Relaxed structures from a DFT study of an O vacancy holding one H in amorphous In-Ga-Zn oxide (In:Ga:Zn = 1:3:6)

They can include metastable forms and reference structures, such as a clean host or a free molecule. Learned potentials proposed many of the starting structures, and made any amorphous part.

A periodic cell (Ga21HIn7O83Zn42, charge +1), relaxed in r2SCAN:
154
Lattice="12.4841 0 0 0 12.4841 0 0 0 12.4841" pbc="T T T"
Zn 1.126 5.003 0.018
Ga 3.592 7.506 0.046
O 0.476 10.807 0.335
Zn 6.174 4.678 0.518
O 9.685 2.657 0.74
Zn 11.167 4.053 0.676
O 2.539 6.06 0.915
Zn 2.241 11.454 0.907
O 8.023 0.222 1.242
O 1.524 0.826 1.185
O 11.169 0.354 1.286
O 9.505 5.371 1.256
In 10.822 7.06 1.272
Zn 6.629 1.776 1.434
O 4.772 1.281 1.517
O 0.387 8.114 1.486
O 5.983 10.344 1.525
Zn 3.821 3.036 1.663
O 4.399 7.648 1.718
Ga 9.602 1.152 1.789
O 0.479 4.304 1.866
O 10.299 8.87 2.136
O 5.18 4.489 2.161
Zn 1.146 6.472 2.318
Ga 0.198 0.325 2.388
Zn 3.866 5.892 2.437
Ga 5.652 8.757 2.401
Zn 7.31 11.304 2.551
Zn 8.839 4.27 2.694
O 7.253 7.934 2.697
O 2.82 11.28 2.736
O 7.564 2.649 2.887
Zn 4.252 12.468 2.865
Ga 1.113 3.277 3.208
O 11.836 6.599 3.245
Ga 8.833 8.819 3.199
In 12.201 9.103 3.19
O 2.954 3.199 3.411
O 12.191 11.308 3.442
O 9.626 0.795 3.626
O 0.211 1.725 3.605
O 10.477 3.795 3.631
O 6.149 12.443 3.601
O 8.611 10.565 3.704
Zn 6.246 3.903 3.762
O 2.616 6.543 3.821
O 5.011 9.141 4.076
Zn 7.774 1.235 4.175
O 7.786 4.975 4.284
Ga 11.504 5.146 4.252
Zn 7.263 6.787 4.317
Zn 1.738 11.113 4.267
Zn 10.31 11.36 4.293
Zn 10.884 2.071 4.382
Zn 3.266 8.405 4.445
O 1.515 9.152 4.475
O 8.984 7.611 4.56
O 0.721 4.394 4.775
O 3.893 0.789 4.873
Ga 3.725 2.668 5.034
O 11.342 8.946 5.105
Ga 5.495 0.003 5.324
O 5.458 3.168 5.354
Ga 1.923 5.83 5.38
Ga 10.356 7.531 5.693
Zn 8.893 4.613 5.916
O 10.679 5.643 5.871
In 5.897 9.225 5.948
O 7.116 0.721 5.954
H 8.458 2.985 6.003
O 1.392 11.692 6.009
O 6.518 7.145 6.114
Zn 0.543 8.769 6.149
O 11.252 2.355 6.205
Zn 0.54 2.98 6.319
O 0.729 6.832 6.334
O 10.231 11.374 6.265
O 2.433 2.523 6.37
O 3.358 5.228 6.365
O 4 8.232 6.42
O 5.012 11.117 6.417
Zn 2.575 0.524 6.521
Zn 6.936 2.63 6.646
Zn 12.146 11.632 6.765
Zn 4.783 6.435 6.852
O 7.583 9.797 7.023
In 8.26 11.798 7.075
O 9.826 7.859 7.427
Zn 12.064 5.8 7.471
Zn 10.173 9.734 7.603
O 12.189 9.792 7.653
Ga 10.796 1.663 7.814
Zn 2.7 4.066 7.755
O 8.519 5.19 7.813
In 7.846 7.229 7.786
O 0.751 4.18 7.884
O 3.788 0.569 8.031
Zn 3.279 8.963 7.96
O 12.335 0.607 8.102
O 9.287 0.733 8.218
Ga 4.92 11.61 8.24
O 6.687 2.696 8.513
O 5.681 6.078 8.594
O 6.7 11.92 8.665
Zn 5.747 4.235 8.82
O 1.778 8.182 8.796
O 10.719 3.035 9.03
Ga 9.615 4.529 9.114
O 4.243 10.145 9.098
O 3.831 3.528 9.23
O 11.189 5.648 9.238
Ga 0.496 9.437 9.259
O 9.4 10.447 9.317
Zn 7.364 10.155 9.412
Ga 3.595 1.681 9.49
O 7.32 8.239 9.515
Ga 0.666 0.141 9.694
Zn 6.807 1.16 9.671
In 0.023 3.918 9.848
O 1.428 10.949 9.789
Zn 9.915 12.322 9.815
O 1.876 1.443 10.228
Zn 2.207 6.965 10.185
O 4.997 1.054 10.472
O 1.597 5.187 10.525
In 5.838 7.175 10.48
O 11.907 8.773 10.612
O 11.611 0.113 10.727
Zn 11.28 6.86 10.738
Zn 3.059 10.205 10.684
O 8.985 4.326 10.836
O 8.412 1.017 10.948
Zn 9.848 9.302 10.903
Zn 3.388 4.413 11.013
O 3.979 6.3 11.046
O 6.904 10.936 11.315
O 2.316 8.518 11.567
Ga 8.55 2.776 11.737
O 4.967 8.697 11.689
O 0.008 3.256 11.801
O 9.723 7.58 11.752
O 6.763 6.05 11.933
Zn 8.646 5.976 12.03
O 9.786 10.975 12.02
Ga 8.218 11.951 12.034
O 3.817 11.365 12.146
Zn 4.305 0.938 12.19
Zn 1.43 2.037 12.188
O 3.246 2.963 12.304
O 11.855 5.891 12.333
Zn 0.571 8.96 12.285
Ga 5.433 10.361 12.256
Ga 11.474 11.716 12.336
O 6.849 2.973 12.416

A periodic cell (Ga21HIn7O83Zn42, charge +1), relaxed in HSE06:
154
Lattice="12.4841 0 0 0 12.4841 0 0 0 12.4841" pbc="T T T"
Zn 1.12 5.008 0.028
Ga 3.599 7.508 0.042
O 0.475 10.808 0.328
Zn 6.178 4.677 0.513
O 9.691 2.645 0.742
Zn 11.173 4.044 0.672
O 2.537 6.071 0.916
Zn 2.236 11.451 0.921
O 8.023 0.223 1.236
O 1.503 0.818 1.176
O 11.161 0.345 1.289
O 9.509 5.369 1.262
In 10.832 7.042 1.28
Zn 6.635 1.781 1.429
O 4.777 1.287 1.513
O 0.386 8.126 1.494
O 5.983 10.331 1.52
Zn 3.824 3.037 1.657
O 4.398 7.66 1.713
Ga 9.599 1.143 1.787
O 0.472 4.281 1.86
O 10.307 8.846 2.118
O 5.175 4.495 2.154
Zn 1.165 6.503 2.326
Ga 0.188 0.326 2.384
Zn 3.869 5.906 2.428
Ga 5.648 8.758 2.407
Zn 7.303 11.305 2.543
Zn 8.843 4.28 2.713
O 7.245 7.935 2.693
O 2.816 11.304 2.747
Zn 4.249 0.005 2.876
O 7.558 2.658 2.886
Ga 1.11 3.273 3.206
O 11.851 6.589 3.232
Ga 8.833 8.808 3.165
In 12.19 9.107 3.184
O 2.945 3.182 3.407
O 12.188 11.302 3.429
O 9.624 0.802 3.622
O 0.202 1.728 3.592
O 6.155 12.439 3.607
O 10.465 3.812 3.675
O 8.625 10.551 3.66
Zn 6.243 3.906 3.76
O 2.629 6.543 3.831
O 5.025 9.126 4.089
Zn 7.775 1.244 4.17
O 7.771 4.984 4.287
Ga 11.517 5.156 4.256
Zn 7.269 6.802 4.329
Zn 1.718 11.104 4.269
Zn 10.297 11.357 4.296
Zn 10.885 2.075 4.386
O 9.008 7.59 4.507
Zn 3.269 8.41 4.463
O 1.509 9.147 4.469
O 0.728 4.397 4.771
O 3.909 0.79 4.878
Ga 3.722 2.661 5.025
O 11.336 8.934 5.09
Ga 5.506 0 5.326
O 5.444 3.175 5.347
Ga 1.934 5.827 5.382
Ga 10.333 7.536 5.683
Zn 8.91 4.608 5.899
O 10.69 5.66 5.869
O 7.116 0.728 5.951
H 8.458 2.973 5.989
In 5.904 9.238 5.959
O 1.389 11.705 6.008
O 6.532 7.17 6.129
Zn 0.526 8.75 6.136
O 11.267 2.328 6.21
Zn 0.542 2.986 6.319
O 0.743 6.823 6.337
O 10.225 11.378 6.266
O 2.436 2.522 6.359
O 3.361 5.243 6.377
O 4.019 8.248 6.437
O 5.013 11.124 6.419
Zn 2.59 0.52 6.519
Zn 6.917 2.634 6.646
Zn 12.151 11.621 6.782
Zn 4.789 6.452 6.868
O 7.583 9.858 6.994
In 8.262 11.83 7.077
O 9.775 7.866 7.399
Zn 12.066 5.788 7.462
Zn 10.15 9.735 7.595
Zn 2.699 4.058 7.741
O 12.175 9.773 7.652
Ga 10.809 1.661 7.823
O 8.537 5.177 7.81
In 7.834 7.182 7.803
O 0.751 4.174 7.892
O 3.791 0.57 8.039
Zn 3.285 8.984 7.97
O 12.329 0.593 8.122
O 9.304 0.729 8.225
Ga 4.928 11.618 8.239
O 6.684 2.7 8.512
O 5.689 6.065 8.603
O 6.7 11.929 8.668
Zn 5.719 4.218 8.843
O 1.789 8.19 8.797
O 10.735 3.043 9.02
Ga 9.62 4.52 9.118
O 4.242 10.169 9.103
O 3.813 3.518 9.231
O 11.185 5.65 9.237
Ga 0.49 9.425 9.252
O 9.4 10.436 9.326
Zn 7.373 10.157 9.399
Ga 3.592 1.672 9.499
O 7.281 8.238 9.478
Ga 0.664 0.13 9.706
Zn 6.801 1.167 9.677
In 0.016 3.946 9.848
O 1.412 10.937 9.785
Zn 9.92 12.308 9.82
O 1.89 1.406 10.244
Zn 2.215 6.978 10.194
O 4.995 1.074 10.486
O 1.585 5.204 10.528
In 5.842 7.17 10.485
O 11.916 8.763 10.611
O 11.614 0.107 10.736
Zn 11.276 6.858 10.745
Zn 3.05 10.218 10.682
O 8.994 4.314 10.835
Zn 9.863 9.304 10.922
O 8.411 1.016 10.956
Zn 3.364 4.416 11.004
O 3.984 6.301 11.047
O 6.908 10.93 11.322
O 2.325 8.523 11.573
Ga 8.558 2.771 11.743
O 4.978 8.687 11.686
O 0.005 3.262 11.779
O 9.723 7.575 11.752
O 6.768 6.042 11.919
Zn 8.651 5.971 12.037
O 9.787 10.984 12.021
Ga 8.216 11.951 12.032
Zn 4.291 0.917 12.196
Zn 1.422 2.041 12.183
O 3.823 11.354 12.154
O 3.226 2.978 12.308
O 11.853 5.894 12.341
Zn 0.578 8.961 12.288
Ga 5.438 10.348 12.254
Ga 11.475 11.717 12.341
O 6.862 2.978 12.416

A periodic cell (Ga21HIn7O83Zn42, charge -1), relaxed in r2SCAN:
154
Lattice="12.4841 0 0 0 12.4841 0 0 0 12.4841" pbc="T T T"
Zn 1.14 5.159 0.129
Ga 3.626 7.512 0.08
O 0.464 10.853 0.339
Zn 11.293 3.768 0.433
Zn 6.214 4.694 0.589
O 9.645 2.769 0.769
Zn 2.265 11.473 0.835
O 2.498 6.162 1.053
O 11.186 0.502 1.153
O 1.554 0.81 1.165
O 8.069 0.221 1.266
In 10.763 6.972 1.343
O 0.277 8.164 1.436
O 4.784 1.208 1.503
Zn 6.631 1.749 1.453
O 0.542 3.823 1.478
O 9.143 5.628 1.458
O 6.051 10.332 1.562
Zn 3.872 2.987 1.653
O 4.504 7.598 1.708
Ga 9.609 1.227 1.784
O 5.21 4.45 2.233
O 10.219 8.809 2.189
Ga 0.176 0.362 2.313
Zn 3.914 5.864 2.482
Zn 1.245 6.812 2.458
Ga 5.655 8.768 2.461
O 2.883 11.124 2.61
Zn 7.358 11.332 2.617
Zn 8.825 4.269 2.746
Zn 4.345 12.291 2.838
O 7.623 2.63 2.879
O 7.201 7.925 2.9
Ga 1.037 3.294 3.127
In 12.123 9.253 3.102
O 11.895 6.483 3.155
O 2.863 3.161 3.296
Ga 8.817 8.764 3.332
O 12.108 11.371 3.352
O 6.217 0.024 3.646
O 9.677 0.809 3.606
O 0.217 1.711 3.574
O 10.479 3.787 3.69
O 8.608 10.532 3.794
Zn 6.215 3.693 3.895
O 2.687 6.602 3.852
O 4.922 9.286 4.049
Zn 7.854 1.259 4.219
Zn 1.859 11.172 4.188
Ga 11.51 5.148 4.306
O 1.468 9.174 4.335
Zn 10.301 11.398 4.324
Zn 10.973 2.08 4.419
Zn 7.28 6.657 4.428
O 7.709 4.811 4.491
Zn 3.23 8.468 4.465
O 0.75 4.456 4.624
O 9.012 7.502 4.649
O 3.615 0.438 4.748
Ga 3.403 2.305 4.825
O 5.226 2.454 4.97
O 11.327 8.967 5.04
Ga 5.454 0.457 5.309
Ga 1.901 5.822 5.358
Ga 10.432 7.541 5.742
O 10.72 5.644 5.93
In 5.846 9.357 5.891
O 1.267 11.587 5.9
O 7.22 0.932 6.035
Zn 8.88 4.519 6.105
O 6.463 7.256 6.123
Zn 0.54 8.946 6.071
O 11.289 1.749 6.257
O 2.35 2.395 6.332
O 3.345 5.276 6.348
O 0.721 6.907 6.276
O 10.21 11.383 6.293
O 3.967 8.339 6.39
O 5.282 11.365 6.361
Zn 2.399 0.344 6.738
Zn 12.054 11.984 6.751
Zn 0.447 2.421 6.947
H 6.08 3.872 6.873
Zn 4.757 6.502 6.87
O 7.573 9.751 7.002
In 8.188 11.784 7.047
Zn 7.301 2.723 7.067
Ga 9.833 2.313 7.3
Zn 12.144 5.805 7.458
O 9.931 7.977 7.454
Zn 2.772 3.939 7.592
Zn 10.295 9.847 7.645
In 7.893 7.518 7.699
O 12.277 9.892 7.66
O 0.781 4.122 7.873
O 8.478 5.458 7.887
O 3.844 0.562 8.018
O 0.611 0.68 8.016
Zn 3.255 8.93 7.99
O 9.216 0.773 8.138
Ga 5.004 11.618 8.191
Zn 5.836 4.219 8.611
O 5.472 6.096 8.639
O 6.755 11.914 8.73
O 10.573 3.208 8.759
O 1.794 8.097 8.831
O 7.147 2.873 9.036
O 4.306 10.137 9.017
O 3.846 3.479 9.163
Ga 9.548 4.705 9.156
O 11.242 5.714 9.243
Ga 0.538 9.408 9.247
O 9.448 10.523 9.345
Ga 3.692 1.647 9.51
O 7.306 8.282 9.537
Zn 7.429 10.193 9.531
Zn 10.025 0.021 9.656
Ga 0.909 0.086 9.718
Zn 6.903 1.141 9.772
In 12.423 3.926 9.782
O 1.543 10.835 9.858
Zn 2.196 6.911 10.249
In 5.808 7.148 10.435
O 5.095 1.041 10.497
O 2.147 1.228 10.472
O 11.723 12.468 10.541
O 11.94 8.744 10.601
O 1.531 5.14 10.653
Zn 3.2 10.119 10.686
Zn 11.288 6.832 10.81
Zn 3.399 4.375 10.931
O 9.12 4.429 10.936
Zn 9.931 9.338 10.909
O 8.576 1.027 11.006
O 3.944 6.28 11.121
O 6.988 10.956 11.387
O 12.307 2.865 11.481
O 2.328 8.495 11.617
Ga 8.531 2.846 11.698
O 4.965 8.734 11.65
O 9.755 7.604 11.772
O 6.708 6.053 11.925
Zn 8.587 6.065 12.103
O 9.872 10.953 12.085
O 3.886 11.341 12.132
Ga 8.34 11.962 12.061
Zn 4.246 0.925 12.163
Ga 11.517 11.797 12.245
Zn 1.435 2.157 12.254
O 3.287 2.997 12.303
Zn 0.58 9.025 12.255
Ga 5.502 10.366 12.293
O 11.74 5.715 12.393
O 6.867 2.984 12.456

A periodic cell (Ga21HIn7O83Zn42, charge -1), relaxed in HSE06:
154
Lattice="12.4841 0 0 0 12.4841 0 0 0 12.4841" pbc="T T T"
Zn 1.137 5.162 0.135
Ga 3.629 7.52 0.076
O 0.466 10.857 0.318
Zn 11.302 3.767 0.441
Zn 6.214 4.688 0.575
O 9.657 2.751 0.759
Zn 2.261 11.465 0.847
O 2.492 6.18 1.051
O 11.182 0.484 1.159
O 1.54 0.802 1.159
O 8.073 0.224 1.262
In 10.771 6.961 1.35
O 0.275 8.177 1.447
O 4.79 1.218 1.501
Zn 6.641 1.756 1.455
O 0.548 3.824 1.486
O 9.157 5.626 1.461
Zn 3.866 2.987 1.649
O 6.056 10.319 1.556
O 4.495 7.616 1.705
Ga 9.611 1.22 1.78
O 5.199 4.455 2.22
O 10.225 8.793 2.177
Ga 0.17 0.359 2.31
Zn 3.912 5.878 2.463
Zn 1.256 6.838 2.47
Ga 5.654 8.77 2.463
O 2.886 11.137 2.617
Zn 7.348 11.334 2.611
Zn 8.824 4.292 2.778
Zn 4.332 12.322 2.849
O 7.619 2.644 2.884
O 7.197 7.925 2.888
Ga 1.04 3.285 3.127
O 11.903 6.484 3.15
In 12.108 9.247 3.104
O 2.861 3.139 3.301
Ga 8.813 8.758 3.301
O 12.119 11.36 3.35
O 6.221 0.028 3.648
O 9.675 0.817 3.601
O 0.209 1.71 3.56
O 10.486 3.805 3.692
O 8.622 10.524 3.755
Zn 6.207 3.703 3.886
O 2.701 6.594 3.858
O 4.939 9.266 4.063
Zn 7.851 1.268 4.216
Zn 1.845 11.13 4.183
Ga 11.523 5.156 4.304
O 1.465 9.14 4.318
Zn 10.29 11.406 4.323
Zn 10.972 2.092 4.413
Zn 7.277 6.681 4.44
O 7.691 4.83 4.494
Zn 3.24 8.456 4.479
O 0.759 4.461 4.611
O 9.019 7.499 4.612
O 3.632 0.453 4.755
Ga 3.418 2.312 4.835
O 5.237 2.459 4.979
O 11.332 8.944 5.035
Ga 5.464 0.451 5.309
Ga 1.917 5.807 5.354
Ga 10.407 7.541 5.73
O 10.727 5.658 5.921
In 5.845 9.367 5.903
O 1.315 11.537 5.917
O 7.222 0.917 6.034
Zn 8.866 4.533 6.109
O 6.472 7.277 6.14
Zn 0.538 8.888 6.061
O 11.28 1.804 6.25
O 2.35 2.39 6.327
O 3.355 5.268 6.349
O 0.746 6.877 6.287
O 10.22 11.38 6.294
O 3.981 8.343 6.404
O 5.268 11.366 6.364
Zn 2.419 0.341 6.719
Zn 12.099 11.886 6.77
H 6.075 3.891 6.862
Zn 4.762 6.504 6.885
Zn 0.447 2.394 6.966
O 7.572 9.783 6.988
Zn 7.281 2.704 7.075
In 8.198 11.796 7.056
Ga 9.839 2.319 7.306
Zn 12.141 5.773 7.445
O 9.895 7.979 7.43
Zn 2.763 3.933 7.587
Zn 10.279 9.838 7.643
In 7.881 7.515 7.713
O 12.268 9.859 7.658
O 0.776 4.103 7.89
O 8.479 5.471 7.897
O 0.607 0.649 8.003
O 3.846 0.564 8.025
Zn 3.268 8.954 7.997
O 9.227 0.774 8.132
Ga 5.009 11.63 8.191
Zn 5.823 4.219 8.611
O 5.461 6.099 8.659
O 6.755 11.922 8.729
O 10.571 3.218 8.765
O 1.811 8.11 8.832
O 7.122 2.865 9.032
O 4.303 10.163 9.025
O 3.832 3.473 9.163
Ga 9.544 4.705 9.159
O 11.237 5.714 9.244
Ga 0.541 9.398 9.245
O 9.445 10.519 9.347
Ga 3.686 1.647 9.512
O 7.273 8.289 9.52
Zn 7.428 10.2 9.53
Zn 10.015 0.018 9.662
Ga 0.901 0.084 9.71
Zn 6.889 1.145 9.787
In 12.414 3.947 9.79
O 1.528 10.834 9.847
Zn 2.209 6.924 10.253
In 5.811 7.144 10.445
O 5.08 1.046 10.504
O 2.138 1.222 10.458
O 11.723 12.481 10.541
O 11.949 8.736 10.6
O 1.521 5.159 10.652
Zn 3.188 10.141 10.686
Zn 11.283 6.83 10.815
Zn 3.378 4.379 10.921
O 9.109 4.425 10.932
Zn 9.944 9.343 10.922
O 8.569 1.026 11.011
O 3.946 6.283 11.129
O 6.989 10.956 11.395
O 12.316 2.888 11.476
O 2.336 8.506 11.619
Ga 8.54 2.845 11.704
O 4.975 8.727 11.651
O 9.754 7.605 11.768
O 6.711 6.059 11.927
Zn 8.591 6.067 12.113
O 9.875 10.968 12.076
O 3.891 11.335 12.141
Ga 8.338 11.964 12.062
Zn 4.24 0.919 12.169
Zn 1.433 2.149 12.244
Ga 11.521 11.803 12.239
O 3.273 3.004 12.301
Zn 0.584 9.024 12.26
Ga 5.503 10.356 12.292
O 11.738 5.723 12.402
O 6.877 2.982 12.455

A periodic cell (Ga21HIn7O83Zn42, charge +1), relaxed in r2SCAN:
154
Lattice="12.4841 0 0 0 12.4841 0 0 0 12.4841" pbc="T T T"
Zn 1.139 5.006 0.036
Ga 3.603 7.525 0.048
O 0.514 10.849 0.284
Zn 6.106 4.624 0.398
Zn 11.164 4.086 0.646
O 9.656 2.661 0.834
O 2.531 6.088 0.904
Zn 2.247 11.483 0.935
O 1.514 0.857 1.245
O 9.553 5.387 1.244
O 8.027 0.179 1.255
O 11.172 0.347 1.282
In 10.851 7.082 1.279
Zn 6.606 1.701 1.398
O 4.748 1.228 1.507
O 0.416 8.157 1.512
Zn 3.723 2.95 1.628
O 5.914 10.41 1.56
O 4.393 7.662 1.734
Ga 9.598 1.105 1.812
O 0.45 4.317 1.879
O 5.055 4.443 1.994
O 10.322 8.899 2.111
Zn 1.16 6.501 2.323
Ga 0.172 0.335 2.425
Zn 3.851 5.896 2.417
Ga 5.615 8.803 2.42
Zn 8.835 4.163 2.54
Zn 7.305 11.287 2.603
O 7.236 8.008 2.687
O 2.827 11.245 2.748
O 7.524 2.626 2.83
Zn 4.298 12.389 2.879
Ga 1.066 3.281 3.216
Ga 8.862 8.794 3.179
In 12.191 9.093 3.231
O 11.859 6.621 3.254
O 2.901 3.162 3.383
O 12.184 11.307 3.461
O 0.136 1.743 3.649
Zn 6.018 3.759 3.55
O 6.164 12.455 3.644
O 9.618 0.799 3.652
O 10.383 3.846 3.685
O 8.625 10.526 3.719
O 2.628 6.547 3.824
O 7.473 5.044 3.884
O 5.014 9.137 4.119
Zn 7.768 1.307 4.195
Ga 11.47 5.178 4.254
Zn 7.218 6.892 4.322
Zn 1.746 11.096 4.281
Zn 10.297 11.361 4.309
Zn 10.825 2.117 4.421
O 9.071 7.417 4.388
Zn 3.264 8.411 4.494
O 1.498 9.138 4.514
H 7.79 4.614 4.715
O 0.694 4.407 4.775
O 3.862 0.758 4.882
Ga 3.679 2.636 5.007
O 11.283 8.912 5.131
O 5.418 3.144 5.243
Ga 5.507 0.092 5.372
Ga 1.925 5.829 5.376
Ga 10.291 7.474 5.696
O 10.739 5.616 5.939
O 7.13 0.833 5.973
In 5.929 9.273 5.99
O 1.381 11.656 6.026
O 6.551 7.169 6.118
Zn 0.494 8.756 6.174
O 2.372 2.513 6.335
O 11.068 2.588 6.278
Zn 0.478 3.024 6.319
Zn 9.296 4.152 6.284
O 3.375 5.233 6.348
O 10.223 11.421 6.267
O 0.775 6.84 6.366
O 5.049 11.168 6.443
Zn 2.545 0.515 6.524
Zn 7.172 2.839 6.541
O 4.037 8.256 6.46
Zn 4.794 6.447 6.838
Zn 12.128 11.601 6.764
O 7.652 9.896 6.968
In 8.246 11.894 7.063
O 9.721 7.834 7.396
Zn 12.115 5.816 7.51
Zn 10.054 9.721 7.544
Zn 2.727 4.04 7.709
O 12.108 9.775 7.663
In 7.821 7.038 7.845
Ga 10.799 1.688 7.865
O 0.784 4.176 7.886
O 3.742 0.571 8.042
O 12.354 0.657 8.028
O 8.642 5.099 7.995
Zn 3.271 8.988 7.978
O 9.294 0.759 8.258
Ga 4.917 11.646 8.269
O 6.68 2.664 8.404
O 5.746 6.05 8.559
O 6.706 11.931 8.684
Zn 5.764 4.196 8.762
O 1.762 8.21 8.806
O 10.801 3 9.143
O 4.24 10.17 9.115
O 3.842 3.541 9.212
Ga 9.74 4.519 9.299
O 11.295 5.641 9.299
Ga 0.465 9.461 9.251
O 9.395 10.431 9.319
Zn 7.371 10.155 9.373
Ga 3.582 1.702 9.487
O 7.276 8.245 9.453
Ga 0.657 0.175 9.644
Zn 6.827 1.2 9.633
O 1.415 10.984 9.732
Zn 9.901 12.29 9.829
In 0.135 3.873 9.861
O 1.829 1.509 10.189
Zn 2.202 6.987 10.191
O 4.998 1.053 10.437
O 1.633 5.197 10.543
In 5.84 7.187 10.471
O 11.919 8.805 10.637
O 11.616 0.133 10.695
Zn 3.024 10.244 10.672
Zn 11.328 6.889 10.761
Zn 9.857 9.301 10.895
O 8.417 1.002 10.967
O 9.095 4.294 10.989
Zn 3.41 4.42 11.003
O 3.993 6.312 11.039
O 6.908 10.906 11.328
O 2.332 8.54 11.561
O 9.731 7.583 11.744
O 5 8.685 11.728
Ga 8.561 2.732 11.788
O 0.023 3.271 11.834
O 6.777 5.999 11.866
O 9.809 10.989 11.998
Ga 8.217 11.925 12.038
Zn 8.649 5.995 12.062
O 3.803 11.37 12.137
Zn 4.328 0.918 12.161
Zn 1.417 2.018 12.203
O 3.24 2.92 12.247
Zn 0.594 8.982 12.305
Ga 5.424 10.367 12.264
Ga 11.495 11.735 12.311
O 6.833 2.917 12.389
O 11.9 5.936 12.352

A periodic cell (Ga21HIn7O83Zn42, charge +1), relaxed in HSE06:
154
Lattice="12.4841 0 0 0 12.4841 0 0 0 12.4841" pbc="T T T"
Zn 1.133 5.009 0.046
Ga 3.609 7.527 0.041
O 0.507 10.847 0.284
Zn 6.12 4.626 0.403
Zn 11.175 4.072 0.655
O 9.664 2.65 0.828
O 2.526 6.102 0.907
Zn 2.241 11.48 0.944
O 8.028 0.183 1.25
O 1.491 0.848 1.228
O 11.161 0.339 1.286
O 9.552 5.383 1.251
In 10.856 7.06 1.292
Zn 6.615 1.708 1.393
O 4.754 1.24 1.504
O 0.408 8.171 1.52
Zn 3.731 2.961 1.619
O 5.929 10.386 1.551
O 4.394 7.672 1.724
Ga 9.594 1.104 1.81
O 0.449 4.278 1.863
O 5.055 4.451 1.995
O 10.322 8.87 2.104
Zn 1.179 6.543 2.333
Ga 0.162 0.335 2.417
Zn 3.853 5.91 2.404
Ga 5.617 8.797 2.424
Zn 8.846 4.174 2.567
Zn 7.298 11.292 2.596
O 7.231 8.002 2.692
O 7.526 2.633 2.829
O 2.82 11.277 2.757
Zn 4.283 12.43 2.896
Ga 1.067 3.27 3.211
O 11.871 6.604 3.242
Ga 8.858 8.783 3.159
In 12.178 9.105 3.221
O 2.896 3.141 3.378
O 12.177 11.303 3.448
Zn 6.022 3.76 3.549
O 9.617 0.805 3.648
O 0.138 1.737 3.64
O 6.167 12.457 3.646
O 10.402 3.848 3.688
O 8.634 10.515 3.683
O 2.64 6.548 3.833
O 7.468 5.045 3.899
O 5.023 9.126 4.124
Zn 7.772 1.315 4.196
Ga 11.486 5.176 4.255
Zn 7.227 6.894 4.332
Zn 1.724 11.092 4.281
Zn 10.281 11.362 4.31
Zn 10.832 2.116 4.421
O 9.077 7.412 4.367
Zn 3.265 8.415 4.503
O 1.492 9.137 4.501
H 7.767 4.612 4.726
O 0.705 4.404 4.768
O 3.88 0.761 4.887
Ga 3.678 2.632 5
O 11.282 8.897 5.111
O 5.404 3.15 5.235
Ga 5.521 0.088 5.371
Ga 1.934 5.825 5.376
Ga 10.28 7.475 5.682
O 10.746 5.625 5.929
O 7.136 0.825 5.973
In 5.926 9.278 5.991
O 1.375 11.678 6.021
O 6.556 7.186 6.127
Zn 0.482 8.738 6.155
O 2.379 2.512 6.329
O 11.091 2.564 6.279
Zn 0.488 3.025 6.319
Zn 9.296 4.162 6.284
O 10.22 11.416 6.269
O 3.373 5.245 6.36
O 0.784 6.83 6.363
O 5.051 11.172 6.44
Zn 2.565 0.511 6.523
O 4.047 8.268 6.468
Zn 7.161 2.833 6.553
Zn 12.132 11.597 6.783
Zn 4.796 6.459 6.852
O 7.638 9.927 6.948
In 8.251 11.903 7.071
O 9.692 7.843 7.367
Zn 12.115 5.806 7.5
Zn 10.054 9.72 7.544
Zn 2.724 4.034 7.701
O 12.111 9.761 7.658
In 7.814 7.039 7.845
Ga 10.807 1.69 7.87
O 0.781 4.171 7.895
O 3.754 0.57 8.048
O 8.646 5.121 7.997
Zn 3.276 9.004 7.983
O 12.347 0.646 8.052
O 9.313 0.748 8.257
Ga 4.927 11.647 8.261
O 6.683 2.671 8.417
O 5.739 6.043 8.569
O 6.706 11.934 8.685
Zn 5.745 4.187 8.785
O 1.775 8.212 8.805
O 10.799 3.019 9.123
O 4.238 10.189 9.115
O 3.827 3.528 9.212
Ga 0.466 9.445 9.244
Ga 9.729 4.524 9.297
O 11.283 5.649 9.297
O 9.394 10.42 9.323
O 7.244 8.241 9.429
Zn 7.376 10.154 9.377
Ga 3.584 1.69 9.494
Zn 6.818 1.2 9.64
Ga 0.657 0.161 9.657
O 1.402 10.968 9.732
Zn 9.906 12.28 9.832
In 0.109 3.914 9.861
O 1.854 1.456 10.21
Zn 2.213 6.997 10.2
O 4.998 1.07 10.455
O 1.617 5.213 10.546
In 5.845 7.178 10.475
O 11.927 8.794 10.632
O 11.619 0.125 10.703
Zn 3.021 10.252 10.672
Zn 11.321 6.886 10.773
Zn 9.871 9.305 10.914
O 8.418 1.002 10.972
O 9.09 4.29 10.982
Zn 3.383 4.42 10.987
O 3.998 6.311 11.041
O 6.911 10.907 11.336
O 2.338 8.543 11.568
O 9.731 7.58 11.748
O 5.005 8.679 11.714
Ga 8.57 2.731 11.79
O 0.016 3.274 11.805
O 6.779 6.004 11.867
O 9.808 10.998 11.999
Ga 8.217 11.929 12.037
Zn 8.652 5.994 12.07
O 3.811 11.359 12.145
Zn 4.309 0.899 12.168
Zn 1.408 2.025 12.191
O 3.219 2.938 12.25
Zn 0.598 8.985 12.305
Ga 5.43 10.353 12.264
Ga 11.494 11.736 12.317
O 6.848 2.925 12.391
O 11.897 5.937 12.364
